Relaxed structures: R3m GeTe(11-20) on P3221 SiO2(10-11)

4 cells of GeTe(11-20) on 3 of SiO2(10-11), with [1-100] along [2-1-1-3]; the film is strained by +0.4% and −3.9% in the plane and +1.1% along its normal. The learned potential PET-MAD placed the film on the substrate, for up to three pairs of terminations. DFT then relaxed up to 6 Å on each side of the interface, with the rest of the substrate held and the rest of the film rigid, and the same atoms of each slab alone.

The interface (44 Ge, 108 O, 54 Si and 44 Te atoms), relaxed in r2SCAN+rVV10:
250
Lattice="2.437 6.8404 0 -12.185 6.8404 0 0 0 56" pbc="T T F"
O -8.968 6.982 7.098
O -4.094 6.982 7.098
O 0.78 6.982 7.098
O -6.568 5.485 7.245
O -1.694 5.485 7.245
O -9.005 12.325 7.245
Si -7.606 6.693 7.708
Si -2.732 6.693 7.708
Si 2.142 6.693 7.708
O -3.172 3.316 7.83
O -10.483 10.157 7.83
O -5.609 10.157 7.83
Si -6.869 4.304 8.288
Si -1.995 4.304 8.288
Si -9.306 11.144 8.288
O -11.675 7.887 8.442
O -6.801 7.887 8.442
O -1.927 7.887 8.442
Si -4.204 2.579 8.835
Si 0.67 2.579 8.835
Si -6.641 9.419 8.835
O -5.615 3.442 8.852
O -0.741 3.442 8.852
O -8.052 10.282 8.852
O -7.765 5.482 9.287
O -2.891 5.482 9.287
O -10.202 12.323 9.287
O -3.419 2.608 10.285
O -10.73 9.449 10.285
O -5.856 9.449 10.285
Si -8.576 5.924 10.677
Si -3.702 5.924 10.677
Si 1.172 5.924 10.677
O -8.772 7.538 10.656
O -3.898 7.538 10.656
O 0.976 7.538 10.656
O -5.158 5.261 10.878
O -0.284 5.261 10.878
O -7.595 12.101 10.878
Si -2.355 1.904 11.295
Si -9.666 8.745 11.295
Si -4.792 8.745 11.295
O -1.33 3.045 11.874
O -7.618 5.372 11.853
O -2.744 5.372 11.853
O -8.641 9.886 11.874
O -3.767 9.886 11.874
O -10.055 12.213 11.853
Si -6.179 4.657 12
Si -1.305 4.657 12
Si -8.616 11.497 12
O -10.51 8.105 12.51
O -5.636 8.105 12.51
O -0.762 8.105 12.51
O -5.636 5.041 13.469
O -0.762 5.041 13.469
O -8.073 11.881 13.469
Si -11.053 8.488 13.979
Si -6.179 8.488 13.979
Si -1.305 8.488 13.979
O -3.767 3.26 14.105
O 1.107 3.26 14.105
O -6.204 10.1 14.105
O -0.345 1.033 14.174
O -7.656 7.874 14.174
O -2.782 7.874 14.174
Si -4.701 4.455 14.65
Si 0.173 4.455 14.65
Si -7.138 11.295 14.65
O -10.093 7.877 15.127
O -5.219 7.877 15.127
O -0.345 7.877 15.127
O -8.641 5.65 15.195
O -3.767 5.65 15.195
O 1.107 5.65 15.195
Si -8.616 7.262 15.322
Si -3.742 7.262 15.322
Si 1.132 7.262 15.322
O -5.636 3.869 15.832
O -0.762 3.869 15.832
O -8.073 10.709 15.832
O -0.762 0.805 16.79
O -8.073 7.645 16.79
O -3.199 7.645 16.79
Si -6.179 4.253 17.3
Si -1.305 4.253 17.3
Si -8.616 11.093 17.3
O -6.204 5.864 17.427
O -1.33 5.864 17.427
O -8.641 12.705 17.427
O -2.782 3.638 17.495
O -10.093 10.478 17.495
O -5.219 10.478 17.495
Si -12.012 7.059 17.972
Si -7.138 7.059 17.972
Si -2.264 7.059 17.972
O -5.219 3.641 18.448
O -0.345 3.641 18.448
O -7.656 10.481 18.448
O -11.078 8.255 18.517
O -6.204 8.255 18.517
O -1.33 8.255 18.517
Si -3.742 3.026 18.643
Si -11.053 9.866 18.643
Si -6.179 9.866 18.643
O -8.073 6.474 19.153
O -3.199 6.474 19.153
O 1.675 6.474 19.153
O -3.199 3.41 20.112
O -10.51 10.25 20.112
O -5.636 10.25 20.112
Si -3.72 6.83 20.638
Si 1.104 6.775 20.636
Si -8.571 6.863 20.636
O -0.313 6.009 20.743
O -8.587 8.479 20.706
O -3.771 8.443 20.761
O -1.538 1.519 20.897
O -5.168 6.172 20.886
O -10.051 6.281 20.892
Si -4.713 9.641 21.278
Si -9.528 9.661 21.259
Si -2.412 2.785 21.379
O -2.723 6.241 21.763
O 2.116 6.222 21.772
O -7.599 6.26 21.776
O -8.587 10.856 21.77
O -6.228 3.975 21.892
Si -1.285 5.541 21.946
O -1.421 3.929 21.951
Si -6.154 5.589 22.031
Si -8.591 12.455 21.994
O -5.741 9.042 22.374
O -3.482 2.371 22.53
O -10.408 9.04 22.471
O -0.656 6.023 23.348
O -5.626 5.949 23.513
O -8.104 12.725 23.509
Si -6.206 9.536 23.828
Si -10.991 9.433 23.918
O -6.003 11.132 23.938
O 1.159 4.198 24.03
O -0.261 1.932 24.087
Si -3.81 2.646 24.092
O -7.757 9.223 24.15
O -3.82 4.237 24.4
O -2.791 8.864 24.543
Si 0.209 5.399 24.564
Si -9.363 5.474 24.552
O -8.406 6.77 24.699
Si -4.825 5.445 24.827
O -5.367 8.708 24.909
O -2.664 1.968 24.998
O 1.188 6.559 25.125
O -10.095 8.806 25.131
Si -8.564 8.29 25.189
Si -1.197 1.327 25.26
O -3.865 6.634 25.398
Si -3.936 8.257 25.53
O -0.778 4.843 25.692
O -5.867 4.987 25.99
O -7.512 11.869 25.985
Ge -1.953 4.586 27.032
Ge -1.025 2.192 27.505
Ge -10.357 5.94 27.515
Te -7.758 8.134 27.57
Ge -4.711 9.34 27.627
Te -10.365 11.357 27.762
Te -5.203 4.38 27.854
Te -0.812 7.659 27.999
Ge -9.092 9.679 29.466
Te -11.704 8.085 29.593
Ge 0.757 6.038 29.738
Te -6.666 11.37 29.738
Ge -6.564 6.047 29.77
Ge -4.064 2.526 29.92
Te -4.202 7.909 29.85
Te -1.792 4.516 30.008
Ge -0.415 2.779 31.77
Ge -10.102 6.09 31.83
Ge -5.375 9.517 31.844
Te -5.551 4.564 31.934
Ge -2.861 6.122 31.962
Te -7.926 7.915 31.974
Te -0.615 7.928 32.038
Te -10.346 11.337 32.004
Ge -4.054 2.755 34.029
Te -1.891 4.508 34.031
Ge -6.491 6.175 34.029
Ge 0.82 6.175 34.029
Te -11.639 7.928 34.031
Te -4.328 7.928 34.031
Ge -8.928 9.595 34.029
Te -6.765 11.349 34.031
Ge -0.398 2.755 36.141
Te -5.547 4.508 36.143
Ge -10.146 6.175 36.141
Ge -2.835 6.175 36.141
Te -7.984 7.928 36.143
Te -0.673 7.928 36.143
Ge -5.272 9.595 36.141
Te -10.421 11.349 36.143
Ge -4.054 2.755 38.253
Te -1.891 4.508 38.255
Ge -6.491 6.175 38.253
Ge 0.82 6.175 38.253
Te -11.639 7.928 38.255
Te -4.328 7.928 38.255
Ge -8.928 9.595 38.253
Te -6.765 11.349 38.255
Ge -0.398 2.755 40.365
Te -5.547 4.508 40.367
Ge -10.146 6.175 40.365
Ge -2.835 6.175 40.365
Te -7.984 7.928 40.367
Te -0.673 7.928 40.367
Ge -5.272 9.595 40.365
Te -10.421 11.349 40.367
Ge -4.054 2.755 42.478
Te -1.891 4.508 42.48
Ge -6.491 6.175 42.478
Ge 0.82 6.175 42.478
Te -11.639 7.928 42.48
Te -4.328 7.928 42.48
Ge -8.928 9.595 42.478
Te -6.765 11.349 42.48
Ge -0.382 2.873 44.449
Ge -10.13 6.293 44.449
Ge -2.819 6.293 44.449
Ge -5.256 9.714 44.449
Te -5.527 4.51 44.532
Te -7.964 7.93 44.532
Te -0.653 7.93 44.532
Te -10.401 11.35 44.532
Te -1.905 4.539 46.729
Te -11.653 7.959 46.729
Te -4.342 7.959 46.729
Te -6.779 11.379 46.729
Ge -4.192 2.844 46.95
Ge -6.629 6.264 46.95
Ge 0.682 6.264 46.95
Ge -9.066 9.684 46.95
Ge -0.47 2.95 48.569
Ge -10.218 6.371 48.569
Ge -2.907 6.371 48.569
Ge -5.344 9.791 48.569
Te -5.566 4.509 48.846
Te -8.003 7.929 48.846
Te -0.692 7.929 48.846
Te -10.44 11.349 48.846

The strained slab of R3m GeTe(11-20) alone (44 Ge and 44 Te atoms), relaxed in r2SCAN+rVV10:
88
Lattice="2.437 6.8404 0 -12.185 6.8404 0 0 0 34.56" pbc="T T F"
Te -5.663 4.493 6.724
Te -8.099 7.913 6.726
Te -0.789 7.913 6.726
Te -10.536 11.333 6.726
Ge -0.554 2.951 6.978
Ge -10.302 6.37 6.977
Ge -2.992 6.37 6.977
Ge -5.428 9.79 6.977
Ge -4.298 2.822 8.6
Ge -6.734 6.241 8.599
Ge 0.577 6.241 8.6
Ge -9.171 9.661 8.6
Te -2.002 4.527 8.812
Te -11.749 7.946 8.811
Te -4.438 7.946 8.811
Te -6.875 11.367 8.811
Te -5.614 4.489 10.988
Te -8.051 7.908 10.988
Te -0.74 7.909 10.987
Te -10.488 11.329 10.987
Ge -0.456 2.861 11.097
Ge -10.205 6.281 11.097
Ge -2.893 6.28 11.097
Ge -5.33 9.701 11.097
Ge -4.134 2.731 13.053
Te -1.971 4.485 13.055
Ge -6.571 6.151 13.053
Ge 0.74 6.151 13.053
Te -11.719 7.905 13.055
Te -4.408 7.905 13.055
Ge -9.008 9.572 13.053
Te -6.845 11.325 13.055
Ge -0.478 2.731 15.165
Te -5.627 4.485 15.167
Ge -10.226 6.151 15.165
Ge -2.915 6.151 15.165
Te -8.064 7.905 15.167
Te -0.753 7.905 15.167
Ge -5.352 9.572 15.165
Te -10.501 11.325 15.167
Ge -4.134 2.731 17.278
Te -1.971 4.485 17.279
Ge -6.571 6.151 17.278
Ge 0.74 6.151 17.278
Te -11.719 7.905 17.279
Te -4.408 7.905 17.279
Ge -9.008 9.572 17.278
Te -6.845 11.325 17.279
Ge -0.478 2.731 19.39
Te -5.627 4.485 19.392
Ge -10.226 6.151 19.39
Ge -2.915 6.151 19.39
Te -8.064 7.905 19.392
Te -0.753 7.905 19.392
Ge -5.352 9.572 19.39
Te -10.501 11.325 19.392
Ge -4.134 2.731 21.502
Te -1.971 4.485 21.504
Ge -6.571 6.151 21.502
Ge 0.74 6.151 21.502
Te -11.719 7.905 21.504
Te -4.408 7.905 21.504
Ge -9.008 9.572 21.502
Te -6.845 11.325 21.504
Ge -0.462 2.85 23.474
Ge -10.21 6.27 23.474
Ge -2.899 6.27 23.474
Ge -5.336 9.69 23.474
Te -5.607 4.486 23.557
Te -8.044 7.906 23.557
Te -0.734 7.906 23.557
Te -10.482 11.327 23.557
Te -1.986 4.515 25.753
Te -11.734 7.935 25.753
Te -4.423 7.935 25.753
Te -6.86 11.356 25.753
Ge -4.272 2.821 25.974
Ge -6.709 6.241 25.974
Ge 0.602 6.241 25.974
Ge -9.146 9.661 25.974
Ge -0.55 2.927 27.594
Ge -10.298 6.347 27.594
Ge -2.987 6.347 27.594
Ge -5.424 9.767 27.594
Te -5.646 4.485 27.87
Te -8.083 7.906 27.87
Te -0.772 7.906 27.87
Te -10.52 11.326 27.87

The interface (44 Ge, 108 O, 54 Si and 44 Te atoms), relaxed in r2SCAN+rVV10:
250
Lattice="2.437 6.8404 0 -12.185 6.8404 0 0 0 57.6" pbc="T T F"
O -0.618 2.595 7.186
O -7.929 9.435 7.186
O -3.055 9.435 7.186
Si -1.241 3.105 8.479
Si -8.552 9.945 8.479
Si -3.678 9.945 8.479
O -6.097 4.836 8.679
O -1.223 4.836 8.679
O -8.534 11.677 8.679
O -2.802 2.795 8.867
O -10.113 9.635 8.867
O -5.239 9.635 8.867
Si -6.719 5.871 9.642
Si -1.845 5.871 9.642
Si -9.156 12.712 9.642
O -11.034 7.322 9.737
O -6.16 7.322 9.737
O -1.286 7.322 9.737
Si -3.779 2.146 9.928
O -0.416 2.668 9.875
Si -11.091 8.986 9.928
Si -6.216 8.986 9.928
O -7.727 9.509 9.875
O -2.853 9.509 9.875
O -8.015 5.514 10.484
O -3.141 5.514 10.484
O 1.733 5.514 10.484
O -3.243 2.411 11.436
O -10.554 9.251 11.436
O -5.68 9.251 11.436
Si -8.625 5.906 11.958
Si -3.751 5.906 11.958
Si 1.123 5.906 11.958
O -5.261 5.304 12.053
O -0.387 5.304 12.053
O -8.641 7.499 12.061
O -3.767 7.499 12.061
O 1.107 7.499 12.061
O -7.698 12.145 12.053
Si -2.279 1.862 12.587
Si -9.59 8.702 12.587
Si -4.716 8.702 12.587
O -1.33 3.045 13.132
O -7.673 5.252 13.073
O -2.799 5.252 13.073
O -8.641 9.886 13.132
O -3.767 9.886 13.132
O -10.11 12.092 13.073
Si -6.179 4.657 13.259
Si -1.305 4.657 13.259
Si -8.616 11.497 13.259
O -10.51 8.105 13.769
O -5.636 8.105 13.769
O -0.762 8.105 13.769
O -5.636 5.041 14.727
O -0.762 5.041 14.727
O -8.073 11.881 14.727
Si -11.053 8.488 15.237
Si -6.179 8.488 15.237
Si -1.305 8.488 15.237
O -0.345 1.033 15.432
O -3.767 3.26 15.364
O 1.107 3.26 15.364
O -7.656 7.874 15.432
O -2.782 7.874 15.432
O -6.204 10.1 15.364
Si -4.701 4.455 15.909
Si 0.173 4.455 15.909
Si -7.138 11.295 15.909
O -10.093 7.877 16.386
O -5.219 7.877 16.386
O -0.345 7.877 16.386
O -8.641 5.65 16.454
O -3.767 5.65 16.454
O 1.107 5.65 16.454
Si -8.616 7.262 16.581
Si -3.742 7.262 16.581
Si 1.132 7.262 16.581
O -5.636 3.869 17.091
O -0.762 3.869 17.091
O -8.073 10.709 17.091
O -0.762 0.805 18.049
O -8.073 7.645 18.049
O -3.199 7.645 18.049
Si -6.179 4.253 18.559
Si -1.305 4.253 18.559
Si -8.616 11.093 18.559
O -6.204 5.864 18.686
O -1.33 5.864 18.686
O -8.641 12.705 18.686
O -2.782 3.638 18.754
O -10.093 10.478 18.754
O -5.219 10.478 18.754
Si -12.012 7.059 19.23
Si -7.138 7.059 19.23
Si -2.264 7.059 19.23
O -5.219 3.641 19.707
O -0.345 3.641 19.707
O -7.656 10.481 19.707
O -11.078 8.255 19.776
O -6.204 8.255 19.776
O -1.33 8.255 19.776
Si -3.742 3.026 19.902
Si -11.053 9.866 19.902
Si -6.179 9.866 19.902
O -8.073 6.474 20.412
O -3.199 6.474 20.412
O 1.675 6.474 20.412
O -3.199 3.41 21.37
O -10.51 10.25 21.37
O -5.636 10.25 21.37
Si 1.055 6.814 21.846
O -0.361 6.075 21.882
Si -8.593 6.864 21.894
Si -3.732 6.885 21.892
O -8.584 8.479 21.956
O -3.731 8.494 21.982
O -1.435 1.547 22.121
O -5.199 6.305 22.179
O -10.133 6.365 22.167
Si -9.526 9.655 22.511
Si -4.662 9.697 22.53
Si -2.366 2.799 22.612
O -6.127 4.032 23.023
O -7.658 6.208 23.02
O -2.725 6.285 23.019
O -8.59 10.887 22.96
O -1.383 3.977 23.098
Si -1.3 5.577 23.12
O 1.972 6.165 23.203
Si -6.169 5.623 23.296
Si -8.509 12.437 23.326
O -10.483 9.088 23.674
O -5.636 9.188 23.688
O -3.336 2.27 23.772
O -0.451 6.032 24.426
O -5.724 5.895 24.804
Si 1.104 5.869 24.782
O -8.149 12.728 24.833
O 1.549 4.391 25.119
Si -10.946 9.634 25.132
Si -6.228 9.568 25.142
O -7.767 9.086 25.161
Si -3.761 2.624 25.315
O -0.333 2.568 25.34
O -6.171 11.148 25.445
O -3.793 4.223 25.455
O -2.789 8.899 25.612
O 1.567 6.93 25.829
Si -4.761 5.401 26.044
O -8.53 6.786 26.105
Si -9.536 5.494 26.164
O -5.356 8.718 26.186
O -2.661 1.973 26.293
O -3.709 6.611 26.267
O -10.117 8.888 26.268
Si -1.094 1.601 26.418
Si -8.577 8.364 26.371
Si -3.876 8.181 26.575
O -7.938 8.84 27.763
O -0.45 1.655 27.853
O -3.77 8.466 28.146
Te -5.956 5.082 28.2
Ge -10.598 6.038 28.676
Ge -5.072 9.533 28.945
Te 1.386 4.495 29.065
Ge -0.835 2.71 29.353
Te -8.354 7.813 29.467
Te -0.934 7.854 29.464
Ge -3.199 6.271 29.618
Te -7.131 11.46 30.914
Ge -9.489 9.831 31.046
Ge 0.47 6.141 31.14
Te 0.261 1.099 31.328
Ge -4.31 2.678 31.412
Te -4.588 7.966 31.372
Te -2.2 4.548 31.536
Ge -6.799 6.282 31.576
Ge -10.445 6.11 33.205
Te -8.25 7.89 33.33
Ge -0.652 2.735 33.462
Te -5.842 4.503 33.54
Te 1.521 4.483 33.548
Ge -3.143 6.187 33.534
Te -0.942 7.946 33.495
Ge -5.626 9.656 33.634
Te 0.261 1.098 35.572
Ge -4.338 2.764 35.57
Te -2.176 4.518 35.572
Ge -6.775 6.184 35.57
Ge 0.536 6.184 35.57
Te -4.613 7.938 35.572
Ge -9.212 9.605 35.57
Te -7.05 11.358 35.572
Ge -0.683 2.764 37.682
Te -5.832 4.518 37.684
Te 1.48 4.518 37.684
Ge -10.431 6.184 37.682
Ge -3.12 6.184 37.682
Te -8.268 7.938 37.684
Te -0.957 7.938 37.684
Ge -5.557 9.605 37.682
Te 0.261 1.098 39.796
Ge -4.338 2.764 39.794
Te -2.176 4.518 39.796
Ge -6.775 6.184 39.794
Ge 0.536 6.184 39.794
Te -4.613 7.938 39.796
Ge -9.212 9.605 39.794
Te -7.05 11.358 39.796
Ge -0.683 2.764 41.907
Te -5.832 4.518 41.908
Te 1.48 4.518 41.908
Ge -10.431 6.184 41.907
Ge -3.12 6.184 41.907
Te -8.268 7.938 41.908
Te -0.957 7.938 41.908
Ge -5.557 9.605 41.907
Te 0.261 1.098 44.021
Ge -4.338 2.764 44.019
Te -2.176 4.518 44.021
Ge -6.775 6.184 44.019
Ge 0.536 6.184 44.019
Te -4.613 7.938 44.021
Ge -9.212 9.605 44.019
Te -7.05 11.358 44.021
Ge -0.667 2.883 45.99
Ge -10.415 6.303 45.99
Ge -3.104 6.303 45.99
Ge -5.541 9.723 45.99
Te -5.812 4.519 46.073
Te 1.499 4.519 46.073
Te -8.249 7.939 46.073
Te -0.938 7.939 46.073
Te 0.247 1.128 48.27
Te -2.19 4.548 48.27
Te -4.627 7.968 48.27
Te -7.064 11.389 48.27
Ge -4.477 2.854 48.491
Ge -6.914 6.274 48.491
Ge 0.397 6.274 48.491
Ge -9.351 9.694 48.491
Ge -0.755 2.96 50.11
Ge -10.503 6.38 50.11
Ge -3.192 6.38 50.11
Ge -5.629 9.8 50.11
Te -5.851 4.519 50.387
Te 1.46 4.519 50.387
Te -8.287 7.939 50.387
Te -0.976 7.939 50.387
